Relaxed point defects in Pd9GaSn2 (I4mm)

Each is one defect in a periodic cell, named by the atoms that it adds and removes. Nearby atoms may have rearranged, and its site needn't be the most stable one. Unless it was free, the lattice is the bulk crystal's, which may come from another functional.

One interstitial H atom (Ga4HPd36Sn8), relaxed in r2SCAN with the lattice free:
49
Lattice="2.0291 -2.0291 -11.4928 -10.1161 2.0612 11.4922 -12.1773 12.1773 22.9845" pbc="T T T"
Pd -2.034 0.021 -5.613
Sn 0.028 -0.031 -3.768
Pd -2.032 0.02 -1.966
Pd -6.076 0.037 -1.683
Pd -4.064 2.049 -1.683
Ga -2.009 1.976 -0.036
Pd -4.062 2.048 1.657
Pd -8.107 2.049 1.994
Pd -6.076 4.08 1.994
Sn -6.042 2.015 3.79
Sn -2.082 2.047 3.79
Pd -8.107 2.065 5.649
Pd -6.092 4.08 5.649
Pd -10.136 4.096 5.89
Pd -8.123 6.109 5.89
Sn -6.12 2.093 7.718
Pd -8.01 3.983 7.728
Pd -4.171 4.163 7.739
Pd -10.133 4.094 9.505
Pd -8.121 6.107 9.505
Pd -12.167 6.123 9.842
Pd -10.149 8.14 9.842
Pd -10.265 2.247 11.474
Ga -8.136 4.11 11.462
Pd -9.962 5.935 11.468
Pd -6.274 6.238 11.474
Pd -12.18 6.121 13.113
Pd -10.147 8.153 13.113
H -10.191 6.164 13.372
Pd -14.193 8.153 13.434
Pd -12.18 10.166 13.434
Pd -14.06 6.034 15.286
Pd -10.276 6.249 15.296
Sn -12.177 8.15 15.281
Pd -10.061 10.033 15.286
Pd -14.195 8.152 17.175
Pd -12.179 10.168 17.175
Pd -16.225 10.184 17.372
Sn -16.174 8.122 19.216
Sn -12.218 8.191 19.225
Pd -14.109 10.082 19.243
Pd -16.224 10.183 21.018
Ga -18.18 10.16 22.948
Ga -14.267 10.24 22.949
Pd -16.095 12.068 22.963
Pd -18.253 12.212 24.641
Sn -18.251 10.232 26.775
Pd -16.325 12.298 26.777
Pd -20.367 12.322 30.724

One interstitial C atom (CGa5Pd45Sn10), relaxed in r2SCAN with the lattice free:
61
Lattice="8.0482 4.0241 0 4.0241 -8.0482 0 -6.0362 2.0121 -11.6836" pbc="T T T"
Pd -1.927 -2.107 -11.672
Pd 5.977 -1.943 -11.672
Ga -4.011 -0.013 -11.665
Pd 1.943 1.927 -11.672
Pd -1.917 2.071 -11.672
Pd -1.989 -0.014 -9.895
Pd -4.01 2.009 -9.894
Pd 4.036 1.989 -9.895
Pd 2.015 4.013 -9.894
Pd 2.025 -4.054 -9.755
Pd -0.004 -2.025 -9.755
C 2.025 -2.025 -9.755
Pd 4.054 -2.025 -9.755
Pd 2.025 0.004 -9.755
Pd -1.999 -4.037 -9.726
Pd 0.013 1.999 -9.726
Sn 4.037 4.011 -7.853
Pd 6.074 -2.097 -7.795
Pd -2.024 -1.953 -7.795
Pd -2.071 1.975 -7.795
Pd 2.097 2.024 -7.795
Sn -0.064 -4.108 -7.746
Sn 4.109 -4.114 -7.746
Pd 2.025 -2.025 -7.736
Sn -0.059 0.064 -7.746
Sn 4.114 0.059 -7.746
Pd 6.061 -4.058 -5.751
Pd 2.026 -4.046 -5.817
Pd 0.004 -2.026 -5.817
Pd 4.046 -2.024 -5.817
Pd 8.04 -2.036 -5.751
Pd -2.011 0.009 -5.751
Pd 2.024 -0.004 -5.817
Pd 6.049 -0.013 -5.769
Pd 0.013 1.999 -5.769
Pd 4.059 2.011 -5.751
Pd 2.015 -6.012 -3.809
Sn 4.023 -4.003 -3.793
Sn 8.061 -4.037 -3.794
Pd 2.025 -2.025 -3.826
Pd 6.012 -2.035 -3.809
Sn 0.027 -0.046 -3.793
Sn 4.003 -0.027 -3.793
Sn 8.095 0.001 -3.793
Pd 2.035 1.962 -3.809
Pd 6.087 2.01 -3.809
Pd 4.037 -6.049 -1.925
Pd 6.051 -4.036 -1.857
Pd 10.071 -4.037 -1.857
Pd 8.062 -2.027 -1.857
Pd 6.049 -0.013 -1.925
Pd 4.036 2.001 -1.857
Pd 2.023 -4.018 -1.783
Pd 4.018 -2.027 -1.783
Pd 2.027 -0.032 -1.783
Pd 8.08 2.001 -1.783
Ga 5.964 -6.105 -0.077
Ga 10.159 -1.969 -0.077
Ga 5.993 -1.939 -0.077
Ga 6.105 1.914 -0.077
Pd 8.061 -4.037 -0.031

One interstitial He atom (Ga9HePd81Sn18), relaxed in r2SCAN with the lattice free:
109
Lattice="-12.1185 0 -0.0014 -6.0579 6.0579 11.536 0.0028 24.2342 23.072" pbc="T T T"
Sn -10.093 2.018 3.805
Sn -6.056 2.018 3.805
Sn -2.016 2.089 3.817
Pd -8.077 4.04 3.886
Pd -10.12 4.037 5.848
Pd -6.028 4.037 5.84
Pd -2.017 4.036 5.755
Pd -12.129 6.04 5.831
Pd -4.02 6.038 5.835
Pd -8.074 6.083 5.848
Sn -10.137 6.1 7.728
Sn -6.009 6.095 7.731
Sn -14.134 6.059 7.821
Pd -12.102 8.065 7.801
Pd -4.045 8.067 7.801
Pd -8.073 6.173 9.537
Pd -14.133 8.086 9.694
Pd -12.123 10.096 9.694
Pd -4.023 10.096 9.697
Pd -16.178 6.067 9.802
Pd -12.089 6.066 9.801
Pd -10.103 8.052 9.801
Pd -6.045 8.056 9.794
Pd -8.075 10.097 9.862
Pd -14.132 6.134 11.537
Ga -16.124 8.11 11.55
Pd -10.171 10.095 11.537
Pd -5.978 10.095 11.539
Pd -2.013 10.094 11.526
Ga -12.147 12.086 11.55
Ga -8.073 7.986 11.573
Ga -12.146 8.108 11.55
Ga -4.004 12.085 11.551
Pd -10.116 8.057 13.29
Pd -6.035 8.062 13.3
Pd -8.075 10.1 13.293
Pd -10.129 12.132 13.29
Pd -6.022 12.126 13.301
Pd -14.13 8.101 13.403
Pd -12.139 10.092 13.403
Pd -4.007 10.092 13.402
Pd -2.011 12.088 13.402
Pd -8.075 13.988 13.599
Pd -10.104 10.094 15.327
Pd -6.041 10.093 15.331
Sn -12.114 12.114 15.341
Sn -4.033 12.114 15.344
Pd -2.012 14.122 15.331
Sn -8.074 12.041 15.353
Pd -10.162 14.06 15.411
Pd -5.986 14.067 15.41
Sn -8.069 16.15 15.421
Pd -10.106 16.154 17.344
Pd -2.012 16.156 17.291
Pd -8.073 18.187 17.344
Pd -16.135 14.149 17.367
Pd -12.13 14.148 17.371
Pd -8.073 14.12 17.351
Pd -6.039 16.154 17.351
Pd -12.131 18.16 17.373
Pd -4.015 18.159 17.371
Pd -14.134 14.272 19.327
Sn -8.073 16.154 19.265
Pd -14.134 18.044 19.331
Pd -10.1 18.181 19.336
Pd -6.044 18.184 19.337
Sn -4.072 20.148 19.267
Sn -12.072 20.153 19.267
Sn -16.154 16.154 19.357
Sn -12.11 16.154 19.354
Sn -8.073 20.191 19.354
Pd -14.13 20.079 21.091
Pd -8.073 18.162 21.233
Pd -16.163 18.198 21.338
Pd -12.101 18.194 21.33
Pd -10.113 20.182 21.33
Pd -6.033 20.184 21.33
Pd -8.073 22.214 21.398
Ga -2.02 22.22 22.293
Ga -14.13 18.26 23.11
Pd -8.072 20.117 23.074
Pd -15.989 20.37 23.099
Pd -12.272 20.353 23.101
Ga -10.179 22.211 23.11
Ga -5.963 22.212 23.109
Pd -12.289 24.07 23.099
Pd -3.854 24.053 23.098
He -14.114 22.195 24.248
Pd -10.103 20.161 24.837
Pd -6.039 20.174 24.835
Pd -8.077 22.214 24.829
Pd -10.108 24.268 24.826
Pd -6.034 24.255 24.826
Pd -16.279 22.214 25.145
Pd -11.965 22.214 25.135
Pd -14.133 24.36 25.145
Sn -10.018 22.213 26.889
Sn -6.123 22.213 26.889
Pd -8.07 24.243 26.863
Pd -12.037 24.301 26.947
Pd -4.108 24.308 26.949
Pd -8.071 26.225 28.912
Pd -16.137 26.27 28.909
Pd -12.125 26.268 28.907
Pd -8.066 28.265 30.816
Pd -16.02 28.273 30.867
Pd -12.249 28.273 30.863
Pd -18.056 28.269 32.627
Pd -10.207 28.27 32.609

One interstitial F atom (FGa9Pd81Sn18), relaxed in r2SCAN with the lattice free:
109
Lattice="-12.1435 -0.0005 -0.0092 -6.0625 6.0625 11.505 0.019 24.269 23.01" pbc="T T T"
Pd -3.959 1.978 1.883
Sn -10.124 2.02 3.775
Pd -12.088 4.006 3.789
Pd -8.125 3.992 3.819
Pd -14.152 4.046 5.739
Pd -10.116 4.045 5.798
Pd -6.074 4.026 5.812
Pd -4.027 6.074 5.812
Pd -12.155 4.172 7.735
Sn -14.154 6.063 7.738
Sn -10.105 6.053 7.749
Sn -6.074 6.073 7.693
Pd -12.161 8.013 7.744
Pd -8.042 8.041 7.745
Pd -4.061 8.109 7.761
Pd -16.182 6.055 9.598
Pd -10.091 8.075 9.623
Pd -12.105 10.011 9.63
Pd -8.076 10.09 9.623
Pd -8.061 6.061 9.721
Pd -14.179 8.11 9.703
Pd -6.062 8.06 9.721
Pd -4.073 10.102 9.727
Pd -12.16 6.069 9.77
Pd -14.249 6.084 11.474
Pd -10.091 6.131 11.487
Ga -12.115 8.109 11.499
Ga -8.103 8.102 11.505
Ga -4.056 8.058 11.494
Pd -10.045 10.044 11.515
Pd -6.132 10.09 11.487
Pd -1.981 10.186 11.496
Ga -8.11 12.114 11.499
Ga -3.971 12.128 11.515
F -11.954 11.954 12.547
Pd -6.033 8.041 13.283
Pd -14.278 8.072 13.277
Pd -4.07 10.113 13.253
Pd -6.092 12.156 13.257
Pd -12.147 9.803 13.447
Pd -8.041 10.02 13.388
Pd -9.804 12.146 13.447
Pd -2.129 12.133 13.507
Pd -10.131 10.131 15.337
Sn -12.118 12.117 15.334
Sn -7.998 12.138 15.306
Sn -4.081 12.131 15.271
Pd -6.024 14.148 15.287
Pd -10.055 14.187 15.324
Pd -2.086 14.23 15.332
Pd -14.165 12.127 17.244
Pd -6.042 12.134 17.239
Pd -12.127 14.164 17.244
Pd -16.18 14.142 17.328
Pd -8.071 14.146 17.288
Pd -14.142 16.179 17.328
Pd -10.109 16.177 17.303
Pd -6.056 16.161 17.285
Pd -4.018 18.199 17.285
Pd -8.094 18.194 17.365
Sn -8.095 16.121 19.214
Sn -16.159 16.158 19.194
Pd -14.076 18.223 19.249
Pd -10.235 18.217 19.24
Sn -12.126 20.216 19.243
Sn -3.978 20.238 19.214
Sn -12.116 16.167 19.254
Pd -6.014 18.157 19.264
Pd -8.209 18.172 21.005
Pd -6.029 20.352 21.005
Pd -16.075 18.167 21.135
Pd -12.119 22.243 21.103
Pd -14.173 20.241 21.208
Pd -4.021 22.279 21.232
Pd -12.132 18.221 21.275
Pd -10.088 20.231 21.25
Pd -8.088 22.231 21.25
Ga -6.133 18.276 22.262
Pd -7.946 20.089 22.983
Pd -4.105 20.187 23.001
Pd -12.147 20.31 22.979
Ga -6.048 22.176 23.02
Ga -10.137 22.28 22.994
Ga -1.977 22.262 22.999
Pd -12.051 24.194 22.973
Pd -10.088 20.239 24.719
Pd -8.096 22.231 24.719
Pd -14.136 20.34 24.782
Pd -4.033 22.276 24.758
Pd -1.96 24.239 24.788
Pd -6.076 24.298 24.762
Pd -12.091 22.258 24.891
Pd -10.115 24.234 24.891
Pd -6.053 20.335 25.012
Sn -14.146 22.248 26.785
Sn -10.085 22.228 26.794
Sn -6.051 22.286 26.776
Pd -16.132 24.212 26.799
Pd -8.068 24.23 26.792
Sn -6.058 26.204 26.811
Sn -14.121 26.264 26.807
Pd -12.16 24.303 26.861
Pd -6.054 24.248 28.744
Pd -16.172 26.277 28.749
Pd -8.065 26.277 28.793
Pd -12.113 26.299 28.87
Sn -14.182 26.325 30.708
Pd -16.129 28.272 30.748
Pd -8.091 28.329 30.771

One interstitial P atom (Ga9PPd81Sn18), relaxed in r2SCAN with the lattice free:
109
Lattice="0 12.0334 -0.0533 6.0919 5.9654 11.6234 24.3675 -0.1026 23.3001" pbc="T T T"
Pd 2.022 8.055 1.924
Sn 2.022 6.008 3.822
Sn 2.022 10.018 3.756
Sn 2.022 13.978 3.798
Pd 3.895 3.993 3.867
Pd 6.089 7.975 5.84
Pd 4.06 10.003 5.824
Pd 6.075 12.01 5.778
Pd 4.025 13.991 5.772
Pd 4.008 6.012 5.856
Pd 4.24 3.975 7.782
Pd 8.114 4.153 7.806
Sn 6.111 5.983 7.769
Pd 8.114 7.983 7.758
Sn 6.068 9.97 7.758
Pd 8.114 11.801 7.781
Sn 6.017 13.996 7.799
Pd 8.114 1.958 9.582
Pd 6.051 7.992 9.649
Pd 6.142 11.934 9.662
Pd 10.086 11.934 9.662
Pd 10.07 3.99 9.832
Pd 8.114 6.042 9.847
Pd 6.158 16.024 9.779
Pd 8.114 9.914 9.872
Ga 12.032 4.106 11.54
Ga 11.834 11.91 11.461
Pd 10.199 6.065 11.583
Ga 8.114 7.947 11.623
Ga 12.101 7.987 11.589
Pd 10.225 9.888 11.591
Ga 8.114 11.987 11.552
Pd 6.259 13.907 11.553
Pd 9.97 13.907 11.553
Ga 8.114 15.916 11.557
Pd 12.274 1.742 13.319
Pd 8.114 9.988 13.314
Pd 10.262 3.914 13.377
Pd 8.114 5.802 13.352
Pd 12.182 6.015 13.466
Pd 10.027 7.936 13.518
Pd 10.101 11.935 13.454
Pd 12.132 9.864 13.576
Pd 14.206 4.117 13.858
Pd 14.206 11.696 14.2
Pd 10.23 14.013 15.394
Sn 12.128 15.98 15.428
Pd 10.092 17.904 15.392
Pd 14.206 2.011 15.544
Pd 14.206 6.291 15.511
Sn 12.032 7.897 15.452
Pd 14.206 9.408 15.515
Sn 11.968 11.939 15.514
Pd 14.206 11.891 17.245
Pd 14.206 3.978 17.385
Pd 12.191 9.908 17.372
Pd 16.221 9.908 17.372
Pd 18.26 3.935 17.5
Pd 16.245 5.942 17.455
Pd 18.312 11.977 17.479
Pd 16.231 13.94 17.463
Pd 14.206 7.899 17.804
Sn 20.298 7.867 19.411
Pd 18.081 9.941 19.405
Sn 16.209 11.949 19.393
Sn 16.252 15.936 19.382
Sn 20.298 0.1 19.463
Pd 18.361 1.972 19.474
Sn 20.298 3.955 19.527
Pd 18.275 5.954 19.473
Sn 16.303 7.928 19.476
Pd 20.298 10.009 20.93
Pd 18.28 11.969 21.336
Pd 22.316 11.969 21.336
Pd 16.269 13.957 21.272
Pd 22.25 3.947 21.445
Pd 18.346 15.98 21.391
Pd 20.298 6.132 21.487
Pd 18.215 7.987 21.517
Pd 22.381 7.987 21.517
Pd 20.298 13.974 21.688
Ga 22.67 5.842 23.138
Pd 20.298 8.759 23.207
Ga 22.472 10.071 23.163
Pd 20.298 11.597 23.191
Pd 24.305 -0.003 23.26
Ga 22.403 1.919 23.265
Pd 24.279 3.82 23.268
Pd 20.298 4.266 23.475
P 20.298 6.631 23.864
Pd 20.298 13.897 24.705
Pd 22.23 7.708 24.943
Pd 24.242 9.88 25.001
Pd 24.403 5.867 25.131
Pd 22.322 11.981 25.09
Pd 24.477 1.868 25.195
Pd 22.372 15.83 25.2
Pd 24.274 7.945 27.07
Sn 22.376 9.912 27.104
Pd 24.412 11.836 27.068
Sn 22.472 13.862 27.076
Pd 24.518 3.89 27.168
Sn 22.536 5.871 27.191
Pd 26.39 7.947 28.993
Pd 26.39 11.856 29.109
Pd 24.387 13.888 29.072
Pd 26.39 15.921 29.276
Pd 28.327 7.937 31.098
Pd 28.413 11.919 31.097
